Relaxed surfaces of FePd2 (P-3m1)

Miller indices refer to the conventional cell with roughly a = 2.7 Å, c = 6.7 Å. A slab's termination, or an adsorbate's site, needn't be the most stable one. Unless it was free, the lattice is the bulk crystal's, which may come from another functional.

A (01-11) slab (5 Fe and 10 Pd atoms, net moment 19.2 μB), relaxed in r2SCAN:
15
Lattice="2.7474 0 0 -1.3737 6.938 0 0 0 23.2856" pbc="T T F"
Pd 1.374 2.191 7.15
Pd 0 4.706 7.158
Fe 1.374 6.928 7.328
Fe 1.374 0.762 9.323
Pd 0 2.98 9.425
Pd 1.374 5.456 9.411
Fe 0 1.632 11.643
Pd 0 6.367 11.597
Pd 1.374 3.835 11.689
Pd 0 0.284 13.861
Pd 0 4.746 13.875
Fe 1.374 2.502 13.962
Fe 0 3.274 15.958
Pd 1.374 1.073 16.136
Pd 1.374 5.496 16.127

A (0001) slab (2 Fe and 4 Pd atoms, net moment 7.7 μB), relaxed in r2SCAN:
6
Lattice="2.7474 0 0 -1.3737 2.3793 0 0 0 24.9514" pbc="T T F"
Pd 1.374 0.793 7.149
Fe 0 0 9.21
Pd 0 1.586 11.296
Pd 1.374 0.793 13.655
Fe 0 0 15.741
Pd 0 1.586 17.803

A (11-20) slab (8 Fe and 16 Pd atoms, net moment 31.1 μB), relaxed in r2SCAN:
24
Lattice="4.7587 0 0 0 6.5173 0 0 0 23.896" pbc="T T F"
Pd 1.551 2.002 7.185
Pd 3.208 4.515 7.185
Fe 0 0 7.41
Pd 3.935 2.12 8.458
Pd 0.823 4.397 8.458
Fe 2.379 0 8.571
Fe 0 0 9.855
Pd 1.576 2.089 9.896
Pd 3.183 4.428 9.896
Fe 2.379 0 11.26
Pd 3.963 2.072 11.264
Pd 0.796 4.445 11.264
Fe 0 0 12.636
Pd 1.583 2.072 12.632
Pd 3.175 4.445 12.632
Fe 2.379 0 14.041
Pd 3.955 2.089 14
Pd 0.804 4.428 14
Fe 0 0 15.325
Pd 1.556 2.12 15.438
Pd 3.203 4.397 15.438
Fe 2.379 0 16.486
Pd 3.93 2.002 16.711
Pd 0.828 4.515 16.711

A (10-11) slab (10 Fe and 20 Pd atoms, net moment 38.4 μB), relaxed in r2SCAN:
30
Lattice="2.7474 0 0 0 13.876 0 0 0 25.4553" pbc="T T F"
Fe 0 13.812 7.575
Pd 0 11.363 7.893
Pd 1.374 4.54 7.974
Pd 1.374 1.828 8.56
Pd 0 8.575 8.61
Fe 0 6.165 9.339
Fe 1.374 13.042 9.393
Pd 1.374 10.529 10.112
Pd 0 3.679 10.196
Pd 0 0.876 10.805
Pd 1.374 7.746 10.845
Fe 0 12.204 11.637
Fe 1.374 5.284 11.736
Pd 0 9.712 12.347
Pd 1.374 2.792 12.409
Pd 1.374 0.066 13.046
Pd 0 7.022 13.109
Fe 1.374 11.45 13.719
Fe 0 4.53 13.818
Pd 1.374 8.988 14.61
Pd 0 1.982 14.651
Pd 1.374 6.205 15.343
Pd 0 13.055 15.259
Fe 1.374 3.692 16.062
Fe 0 10.569 16.117
Pd 0 8.159 16.845
Pd 1.374 1.03 16.895
Pd 1.374 12.194 17.481
Pd 0 5.371 17.563
Fe 0 2.922 17.88

A (10-10) slab (5 Fe and 10 Pd atoms, net moment 19.2 μB), relaxed in r2SCAN:
15
Lattice="2.7474 0 0 0 6.5173 0 0 0 25.3836" pbc="T T F"
Pd 0 4.574 7.222
Fe 1.374 6.511 8.147
Pd 0 2.099 8.615
Pd 1.374 4.373 9.565
Fe 0 6.509 10.281
Pd 1.374 2.051 11.071
Pd 0 4.435 11.926
Fe 1.374 0 12.692
Pd 0 2.082 13.458
Pd 1.374 4.466 14.312
Fe 0 0.009 15.103
Pd 1.374 2.145 15.818
Pd 0 4.418 16.769
Fe 1.374 0.006 17.237
Pd 0 1.944 18.161

A (02-21) slab (9 Fe and 18 Pd atoms, net moment 34.6 μB), relaxed in r2SCAN:
27
Lattice="2.7474 0 0 -1.3737 13.2499 0 0 0 24.4571" pbc="T T F"
Pd 0 4.825 7.149
Fe 1.374 6.898 7.732
Pd 0 9.076 7.93
Pd 1.374 11.518 8.384
Fe 1.374 0.416 8.91
Pd 0 2.591 8.979
Pd 1.374 5.012 9.486
Fe 0 7.251 9.819
Pd 1.374 9.419 10.305
Pd 0 11.862 10.734
Fe 0 0.829 10.99
Pd 1.374 2.993 11.402
Pd 0 5.518 11.789
Fe 1.374 7.693 12.229
Pd 0 9.868 12.668
Pd 1.374 12.393 13.055
Fe 1.374 1.307 13.467
Pd 0 3.524 13.724
Pd 1.374 5.968 14.153
Fe 0 8.135 14.638
Pd 1.374 10.374 14.972
Fe 0 1.721 15.548
Pd 0 12.795 15.478
Pd 1.374 3.868 16.073
Pd 0 6.31 16.527
Fe 1.374 8.488 16.725
Pd 0 10.561 17.308

A (10-12) slab (6 Fe and 12 Pd atoms, net moment 23.1 μB), relaxed in r2SCAN:
18
Lattice="2.7474 0 0 0 8.0697 0 0 0 24.0005" pbc="T T F"
Pd 1.374 1.143 7.169
Pd 1.374 4.102 7.208
Fe 1.374 6.611 7.394
Pd 0 2.665 9.109
Fe 0 5.281 9.078
Pd 0 7.917 9.137
Fe 1.374 3.867 10.994
Pd 1.374 6.464 11.001
Pd 1.374 1.296 11.108
Pd 0 5.022 12.892
Fe 0 2.451 13.007
Pd 0 7.923 13
Fe 1.374 1.037 14.922
Pd 1.374 3.653 14.891
Pd 1.374 6.47 14.864
Fe 0 7.776 16.606
Pd 0 2.216 16.792
Pd 0 5.175 16.832

A (03-31) slab (14 Fe and 28 Pd atoms, net moment 53.8 μB), relaxed in r2SCAN:
42
Lattice="2.7474 0 0 -1.3737 19.696 0 0 0 25.5878" pbc="T T F"
Pd 0 4.787 7.208
Fe 1.374 6.815 7.917
Pd 1.374 17.976 7.927
Pd 0 8.972 8.229
Fe 1.374 0.318 8.621
Pd 1.374 11.377 8.807
Pd 0 2.471 8.863
Fe 0 13.486 9.448
Pd 1.374 4.843 9.559
Pd 1.374 15.65 9.628
Fe 0 7.046 10.033
Pd 0 18.035 10.27
Pd 1.374 9.177 10.615
Fe 0 0.558 10.728
Pd 0 11.586 11.172
Pd 1.374 2.7 11.312
Fe 1.374 13.78 11.549
Pd 0 5.172 11.9
Pd 0 15.915 12.069
Fe 1.374 7.326 12.448
Pd 1.374 18.412 12.595
Pd 0 9.478 12.992
Fe 1.374 0.868 13.14
Pd 1.374 11.975 13.519
Pd 0 3.022 13.688
Fe 0 14.11 14.039
Pd 1.374 5.494 14.276
Pd 1.374 16.304 14.415
Fe 0 7.636 14.859
Pd 0 18.713 14.972
Pd 1.374 9.855 15.318
Fe 0 1.148 15.555
Pd 1.374 3.351 16.029
Pd 0 12.241 15.959
Fe 1.374 14.404 16.14
Pd 0 5.723 16.724
Pd 0 16.513 16.781
Fe 1.374 7.876 16.966
Pd 1.374 18.918 17.359
Fe 1.374 1.379 17.671
Pd 0 9.914 17.661
Pd 0 3.407 18.38

A (20-23) slab (20 Fe and 40 Pd atoms, net moment 77.1 μB), relaxed in r2SCAN:
60
Lattice="2.7474 0 0 0 29.7221 0 0 0 24.7146" pbc="T T F"
Pd 1.374 12.345 7.594
Pd 0 27.028 7.587
Fe 0 29.501 7.568
Pd 1.374 9.409 7.818
Pd 0 24.172 7.904
Fe 1.374 6.918 8.339
Fe 0 21.651 8.431
Pd 1.374 4.415 8.491
Pd 0 19.154 8.53
Pd 1.374 1.578 8.72
Pd 0 16.272 8.835
Fe 0 13.719 9.232
Fe 1.374 28.505 9.274
Pd 0 11.118 9.593
Pd 1.374 25.915 9.68
Pd 0 8.37 9.957
Pd 1.374 23.14 10.025
Fe 0 5.775 10.23
Fe 1.374 20.553 10.261
Pd 0 3.197 10.549
Pd 1.374 17.994 10.612
Pd 0 0.353 10.824
Pd 1.374 15.171 10.918
Fe 1.374 12.605 11.219
Fe 0 27.373 11.374
Pd 1.374 10.053 11.75
Pd 0 24.792 11.812
Pd 1.374 7.161 11.992
Pd 0 21.932 12.063
Fe 1.374 4.621 12.322
Fe 0 19.387 12.393
Pd 1.374 2.075 12.652
Pd 0 16.847 12.723
Pd 1.374 28.938 12.902
Pd 0 13.955 12.964
Fe 1.374 26.357 13.34
Fe 0 11.403 13.496
Pd 0 8.836 13.796
Pd 1.374 23.655 13.89
Pd 0 6.014 14.102
Pd 1.374 20.81 14.166
Fe 0 3.455 14.454
Fe 1.374 18.233 14.484
Pd 0 0.868 14.689
Pd 1.374 15.638 14.758
Pd 0 27.815 15.034
Pd 1.374 12.89 15.121
Fe 0 25.225 15.44
Fe 1.374 10.288 15.482
Pd 1.374 7.735 15.879
Pd 0 22.43 15.995
Pd 1.374 4.854 16.184
Pd 0 19.593 16.223
Fe 1.374 2.357 16.284
Fe 0 17.09 16.375
Pd 1.374 29.558 16.81
Pd 0 14.598 16.897
Pd 0 11.663 17.121
Fe 1.374 24.229 17.146
Pd 1.374 26.702 17.128

A (20-21) slab (9 Fe and 18 Pd atoms, net moment 34.4 μB), relaxed in r2SCAN:
27
Lattice="2.7474 0 0 1.3737 13.2499 0 0 0 23.6769" pbc="T T F"
Pd 1.374 1.79 7.225
Pd 1.374 11.074 7.228
Fe 2.747 6.37 7.566
Pd 1.374 8.412 8.203
Pd 2.747 4.007 8.268
Fe 2.747 12.839 8.443
Fe 1.374 5.96 9.496
Pd 2.747 10.476 9.508
Pd 2.747 1.505 9.556
Pd 2.747 7.877 10.606
Pd 1.374 3.671 10.699
Fe 1.374 12.408 10.65
Fe 2.747 5.557 11.838
Pd 1.374 10.067 11.822
Pd 1.374 1.047 11.855
Pd 1.374 7.443 12.977
Fe 2.747 11.956 13.027
Pd 2.747 3.236 13.071
Pd 2.747 9.609 14.121
Pd 2.747 0.638 14.169
Fe 1.374 5.153 14.181
Fe 1.374 11.525 15.234
Pd 2.747 7.107 15.409
Pd 1.374 2.701 15.474
Fe 2.747 4.743 16.111
Pd 1.374 0.039 16.449
Pd 1.374 9.323 16.452
